Relaxed crystal structures

Li4Mo3S5 (P-1), relaxed in r2SCAN:
{"group": "P-1", "cell": {"a": 6.916, "b": 6.726, "c": 8.935, "alpha": 72.9, "beta": 103.64, "gamma": 94.66}, "sites": [["Li", "2i", 0.3955, 0.4699, 0.3332], ["Li", "2i", 0.0343, 0.3237, 0.454], ["Li", "2i", 0.5249, 0.8547, 0.3637], ["Li", "2i", 0.6534, 0.2958, 0.231], ["Mo", "2i", 0.1175, 0.8482, 0.2087], ["Mo", "2i", 0.2491, 0.1073, 0.9671], ["Mo", "2i", 0.9656, 0.2232, 0.0723], ["S", "2i", 0.3116, 0.1666, 0.2397], ["S", "2i", 0.8434, 0.969, 0.2992], ["S", "2i", 0.3853, 0.7473, 0.0895], ["S", "2i", 0.09, 0.4517, 0.8406], ["S", "2i", 0.2767, 0.6199, 0.4964]]}

La2Mo6S9 (P-1), relaxed in r2SCAN:
{"group": "P-1", "cell": {"a": 6.642, "b": 6.639, "c": 8.955, "alpha": 106.09, "beta": 68.54, "gamma": 88.18}, "sites": [["La", "2i", 0.3424, 0.6598, 0.3605], ["Mo", "2i", -0.0232, 0.0025, 0.2178], ["Mo", "2i", 0.284, 0.0678, 0.9578], ["Mo", "2i", 0.8956, 0.2872, 0.0811], ["S", "2i", 0.1242, 0.3341, 0.2423], ["S", "2i", 0.6003, 0.2138, 0.3203], ["S", "2i", 0.3436, 0.7848, 0.0772], ["S", "2i", 0.2062, 0.3113, 0.8167], ["S", "1b", 0, 0, 0.5]]}

CaMo2S3 (P-1), relaxed in r2SCAN:
{"group": "P-1", "cell": {"a": 6.686, "b": 6.897, "c": 8.978, "alpha": 103.07, "beta": 71.19, "gamma": 98.19}, "sites": [["Ca", "2i", 0.3327, 0.7842, 0.3935], ["Ca", "1e", 0.5, 0.5, 0], ["Mo", "2i", 0.9852, 0.9953, 0.214], ["Mo", "2i", 0.2786, 0.0862, 0.9597], ["Mo", "2i", 0.926, 0.2672, 0.0681], ["S", "2i", 0.1793, 0.3309, 0.2229], ["S", "2i", 0.6423, 0.1517, 0.3006], ["S", "2i", 0.3144, 0.8306, 0.0989], ["S", "2i", 0.2165, 0.3427, 0.8189], ["S", "1b", 0, 0, 0.5]]}

BaMo2S3 (P-1), relaxed in r2SCAN:
{"group": "P-1", "cell": {"a": 6.673, "b": 8.218, "c": 9.266, "alpha": 94.87, "beta": 71.81, "gamma": 98.02}, "sites": [["Ba", "2i", 0.3274, 0.7809, 0.4243], ["Ba", "1e", 0.5, 0.5, 0], ["Mo", "2i", 0.9814, 0.9808, 0.2082], ["Mo", "2i", 0.286, 0.0749, 0.9599], ["Mo", "2i", 0.9391, 0.2112, 0.0457], ["S", "2i", 0.1802, 0.2545, 0.1988], ["S", "2i", 0.6453, 0.1078, 0.2682], ["S", "2i", 0.3056, 0.834, 0.1059], ["S", "2i", 0.2244, 0.2971, 0.8116], ["S", "1b", 0, 0, 0.5]]}
